Relaxed structures from a DFT study of cyclo[CCCHCHCHCH] adsorbed on Al-terminated Al3Ti(110)

They can include metastable forms and reference structures, such as a clean host or a free molecule. Learned potentials proposed many of the starting structures, and made any amorphous part.

A slab (Al66C6H4Ti18), relaxed in rev-vdW-DF2 with the first 48 atoms held:
94
Lattice="10.842 0 0 -2.7105 12.9145 0 0 0 25" pbc="T T F"
Al 1.355 2.152 6
Al 4.066 2.152 6
Al 6.776 2.152 6
Al 9.487 2.152 6
Al -1.355 6.457 6
Al 1.355 6.457 6
Al 4.066 6.457 6
Al 6.776 6.457 6
Al -1.355 10.762 6
Al 1.355 10.762 6
Al 4.066 10.762 6
Al 6.776 10.762 6
Al 0 0 7.355
Ti 2.711 0 7.355
Al 5.421 0 7.355
Ti 8.132 0 7.355
Ti 0 4.305 7.355
Al 2.71 4.305 7.355
Ti 5.421 4.305 7.355
Al 8.132 4.305 7.355
Al 0 8.61 7.355
Ti 2.711 8.61 7.355
Al 5.421 8.61 7.355
Ti 8.131 8.61 7.355
Al 1.355 2.152 8.71
Al 4.066 2.152 8.71
Al 6.776 2.152 8.71
Al 9.487 2.152 8.71
Al -1.355 6.457 8.71
Al 1.355 6.457 8.71
Al 4.066 6.457 8.71
Al 6.776 6.457 8.71
Al -1.355 10.762 8.71
Al 1.355 10.762 8.71
Al 4.066 10.762 8.71
Al 6.776 10.762 8.71
Ti 0 0 10.066
Al 2.711 0 10.066
Ti 5.421 0 10.066
Al 8.132 0 10.066
Al 0 4.305 10.066
Ti 2.71 4.305 10.066
Al 5.421 4.305 10.066
Ti 8.132 4.305 10.066
Ti 0 8.61 10.066
Al 2.711 8.61 10.066
Ti 5.421 8.61 10.066
Al 8.131 8.61 10.066
Al 6.777 2.154 11.378
Al 9.487 2.155 11.378
Al -1.353 6.466 11.408
Al 1.357 6.46 11.406
Al 4.064 6.456 11.405
Al 6.775 6.463 11.408
Al -1.352 10.766 11.407
Al 1.353 10.766 11.405
Al 4.061 10.767 11.404
Al 6.781 10.767 11.406
Al 1.363 2.132 11.463
Al 4.059 2.131 11.463
Ti 8.134 -0.001 12.764
Ti -0.015 4.31 12.775
Ti 5.44 4.309 12.775
Ti 2.713 8.61 12.788
Ti 8.133 8.619 12.787
Ti 2.712 0.031 12.891
Al 8.133 4.332 12.94
Al 2.734 12.907 12.876
Al 8.113 12.906 12.876
Al 2.713 4.242 12.961
Al 0.002 8.611 12.975
Al 5.423 8.598 12.97
Al 6.836 2.166 14.016
Al 9.433 2.166 14.015
Al 1.359 6.445 14.056
Al 4.069 6.445 14.056
Al -1.351 6.455 14.065
Al 6.78 6.455 14.066
Al -1.365 10.77 14.062
Al 1.372 10.769 14.061
Al 4.069 10.752 14.055
Al 6.778 10.754 14.057
Al 1.192 2.276 14.166
Al 4.235 2.277 14.166
C 2.004 0.937 15.384
C 3.424 0.935 15.383
H 0.218 0.062 16.29
C 1.314 0.075 16.286
C 4.113 0.072 16.285
H 5.209 0.058 16.288
C -0.703 12.212 17.201
C 0.707 12.211 17.201
H -1.247 11.59 17.915
H 1.251 11.588 17.916

A slab (Al66C6H4Ti18), relaxed in rev-vdW-DF2 with the first 48 atoms held:
94
Lattice="10.842 0 0 -2.7105 12.9145 0 0 0 25" pbc="T T F"
Al 1.355 2.152 6
Al 4.066 2.152 6
Al 6.776 2.152 6
Al 9.487 2.152 6
Al -1.355 6.457 6
Al 1.355 6.457 6
Al 4.066 6.457 6
Al 6.776 6.457 6
Al -1.355 10.762 6
Al 1.355 10.762 6
Al 4.066 10.762 6
Al 6.776 10.762 6
Al 0 0 7.355
Ti 2.711 0 7.355
Al 5.421 0 7.355
Ti 8.132 0 7.355
Ti 0 4.305 7.355
Al 2.71 4.305 7.355
Ti 5.421 4.305 7.355
Al 8.132 4.305 7.355
Al 0 8.61 7.355
Ti 2.711 8.61 7.355
Al 5.421 8.61 7.355
Ti 8.131 8.61 7.355
Al 1.355 2.152 8.71
Al 4.066 2.152 8.71
Al 6.776 2.152 8.71
Al 9.487 2.152 8.71
Al -1.355 6.457 8.71
Al 1.355 6.457 8.71
Al 4.066 6.457 8.71
Al 6.776 6.457 8.71
Al -1.355 10.762 8.71
Al 1.355 10.762 8.71
Al 4.066 10.762 8.71
Al 6.776 10.762 8.71
Ti 0 0 10.066
Al 2.711 0 10.066
Ti 5.421 0 10.066
Al 8.132 0 10.066
Al 0 4.305 10.066
Ti 2.71 4.305 10.066
Al 5.421 4.305 10.066
Ti 8.132 4.305 10.066
Ti 0 8.61 10.066
Al 2.711 8.61 10.066
Ti 5.421 8.61 10.066
Al 8.131 8.61 10.066
Al 6.769 2.15 11.413
Al 1.367 2.16 11.386
Al 4.055 2.16 11.388
Al 9.494 2.15 11.411
Al -1.353 6.461 11.407
Al 1.355 6.457 11.407
Al 4.064 6.453 11.407
Al 6.776 6.457 11.41
Al -1.344 10.754 11.389
Al 1.344 10.754 11.385
Al 4.058 10.764 11.411
Al 6.784 10.765 11.413
Ti 8.132 0 12.749
Ti 0.002 4.297 12.796
Ti 5.421 4.293 12.795
Ti 2.71 8.617 12.796
Ti 8.133 8.622 12.795
Ti 2.711 0 12.899
Al 5.471 0.002 12.856
Al 8.082 12.913 12.854
Al 2.711 4.243 13.006
Al 8.134 4.309 12.984
Al 5.42 8.605 12.984
Al 0.001 8.671 13.006
Al 1.256 2.111 14.018
Al 4.168 2.114 14.018
Al -1.455 10.802 14.02
Al 1.457 10.802 14.016
Al 6.809 2.129 14.07
Al 9.458 2.128 14.066
Al -1.346 6.463 14.056
Al 1.356 6.457 14.051
Al 4.058 6.451 14.056
Al 6.777 6.457 14.062
Al 4.097 10.786 14.066
Al 6.746 10.785 14.07
C 2.709 0.732 15.024
C 0.003 12.183 15.024
C 2.73 1.403 16.274
H 2.722 2.5 16.316
H 0.027 10.414 16.315
C 0.029 11.512 16.273
C 2.76 0.692 17.493
C 0.055 12.222 17.493
H 2.777 1.247 18.432
H 0.077 11.667 18.431

A slab (Al66C6H4Ti18), relaxed in rev-vdW-DF2 with the first 48 atoms held:
94
Lattice="10.842 0 0 -2.7105 12.9145 0 0 0 25" pbc="T T F"
Al 1.355 2.152 6
Al 4.066 2.152 6
Al 6.776 2.152 6
Al 9.487 2.152 6
Al -1.355 6.457 6
Al 1.355 6.457 6
Al 4.066 6.457 6
Al 6.776 6.457 6
Al -1.355 10.762 6
Al 1.355 10.762 6
Al 4.066 10.762 6
Al 6.776 10.762 6
Al 0 0 7.355
Ti 2.711 0 7.355
Al 5.421 0 7.355
Ti 8.132 0 7.355
Ti 0 4.305 7.355
Al 2.71 4.305 7.355
Ti 5.421 4.305 7.355
Al 8.132 4.305 7.355
Al 0 8.61 7.355
Ti 2.711 8.61 7.355
Al 5.421 8.61 7.355
Ti 8.131 8.61 7.355
Al 1.355 2.152 8.71
Al 4.066 2.152 8.71
Al 6.776 2.152 8.71
Al 9.487 2.152 8.71
Al -1.355 6.457 8.71
Al 1.355 6.457 8.71
Al 4.066 6.457 8.71
Al 6.776 6.457 8.71
Al -1.355 10.762 8.71
Al 1.355 10.762 8.71
Al 4.066 10.762 8.71
Al 6.776 10.762 8.71
Ti 0 0 10.066
Al 2.711 0 10.066
Ti 5.421 0 10.066
Al 8.132 0 10.066
Al 0 4.305 10.066
Ti 2.71 4.305 10.066
Al 5.421 4.305 10.066
Ti 8.132 4.305 10.066
Ti 0 8.61 10.066
Al 2.711 8.61 10.066
Ti 5.421 8.61 10.066
Al 8.131 8.61 10.066
Al 1.343 2.145 11.386
Al 9.498 2.145 11.389
Al 4.058 2.155 11.411
Al 6.784 2.155 11.413
Al -1.344 6.465 11.386
Al 1.344 6.465 11.389
Al 4.058 6.455 11.413
Al 6.784 6.455 11.411
Al -1.355 10.762 11.407
Al 1.353 10.758 11.407
Al 4.066 10.762 11.41
Al 6.778 10.766 11.407
Ti 5.421 4.305 12.749
Ti 2.709 0.008 12.796
Ti 8.132 0.012 12.795
Ti 2.71 8.598 12.795
Ti 8.133 8.602 12.796
Ti 0 4.305 12.899
Al 2.759 4.307 12.856
Al 8.082 4.303 12.855
Al 0 0.062 13.007
Al -0.001 8.548 13.006
Al 5.422 8.614 12.984
Al 2.709 12.911 12.984
Al 1.455 2.194 14.018
Al 9.386 2.192 14.019
Al 1.456 6.418 14.019
Al 9.386 6.417 14.017
Al 4.096 2.177 14.066
Al 6.745 2.176 14.07
Al 4.097 6.434 14.07
Al 6.746 6.433 14.066
Al -1.355 10.762 14.051
Al 1.347 10.756 14.056
Al 4.065 10.762 14.062
Al 6.784 10.769 14.056
C 0 3.574 15.024
C -0.004 5.037 15.024
H 0.004 1.806 16.316
C 0 2.903 16.274
C -0.009 5.709 16.274
H -0.012 6.806 16.316
C -0.004 3.614 17.494
C -0.01 4.998 17.494
H -0.005 3.059 18.433
H -0.015 5.553 18.433

A slab (Al66C6H4Ti18), relaxed in rev-vdW-DF2 with the first 48 atoms held:
94
Lattice="10.842 0 0 -2.7105 12.9145 0 0 0 25" pbc="T T F"
Al 1.355 2.152 6
Al 4.066 2.152 6
Al 6.776 2.152 6
Al 9.487 2.152 6
Al -1.355 6.457 6
Al 1.355 6.457 6
Al 4.066 6.457 6
Al 6.776 6.457 6
Al -1.355 10.762 6
Al 1.355 10.762 6
Al 4.066 10.762 6
Al 6.776 10.762 6
Al 0 0 7.355
Ti 2.711 0 7.355
Al 5.421 0 7.355
Ti 8.132 0 7.355
Ti 0 4.305 7.355
Al 2.71 4.305 7.355
Ti 5.421 4.305 7.355
Al 8.132 4.305 7.355
Al 0 8.61 7.355
Ti 2.711 8.61 7.355
Al 5.421 8.61 7.355
Ti 8.131 8.61 7.355
Al 1.355 2.152 8.71
Al 4.066 2.152 8.71
Al 6.776 2.152 8.71
Al 9.487 2.152 8.71
Al -1.355 6.457 8.71
Al 1.355 6.457 8.71
Al 4.066 6.457 8.71
Al 6.776 6.457 8.71
Al -1.355 10.762 8.71
Al 1.355 10.762 8.71
Al 4.066 10.762 8.71
Al 6.776 10.762 8.71
Ti 0 0 10.066
Al 2.711 0 10.066
Ti 5.421 0 10.066
Al 8.132 0 10.066
Al 0 4.305 10.066
Ti 2.71 4.305 10.066
Al 5.421 4.305 10.066
Ti 8.132 4.305 10.066
Ti 0 8.61 10.066
Al 2.711 8.61 10.066
Ti 5.421 8.61 10.066
Al 8.131 8.61 10.066
Al 6.774 2.143 11.408
Al 9.488 2.147 11.408
Al 1.358 2.153 11.405
Al 4.064 2.15 11.406
Al -1.355 6.455 11.379
Al 6.776 6.455 11.379
Al -1.35 10.758 11.404
Al 1.358 10.758 11.405
Al 4.063 10.758 11.407
Al 6.771 10.758 11.406
Al 1.362 6.478 11.463
Al 4.059 6.478 11.463
Ti 2.71 0 12.788
Ti -0.017 4.301 12.775
Ti 5.438 4.299 12.775
Ti 8.132 8.611 12.764
Ti 5.422 12.905 12.787
Al 8.132 4.279 12.94
Al -0.022 8.618 12.876
Ti 2.711 8.579 12.892
Al 5.442 8.619 12.876
Al 0 0.013 12.97
Al 5.421 0 12.974
Al 2.71 4.367 12.96
Al 6.833 6.444 14.016
Al 9.43 6.444 14.017
Al 1.355 2.165 14.056
Al 4.066 2.164 14.056
Al 6.776 2.155 14.066
Al 9.487 2.155 14.066
Al -1.355 10.773 14.055
Al 1.341 10.757 14.062
Al 4.078 10.756 14.063
Al 6.778 10.771 14.057
Al 1.189 6.332 14.167
Al 4.232 6.332 14.165
C 2.001 7.678 15.38
C 3.421 7.676 15.38
C 1.312 8.543 16.28
C 4.111 8.539 16.281
H 0.216 8.557 16.283
H 5.207 8.552 16.285
C 2.007 9.32 17.195
C 3.417 9.318 17.195
H 1.464 9.944 17.908
H 3.961 9.941 17.909
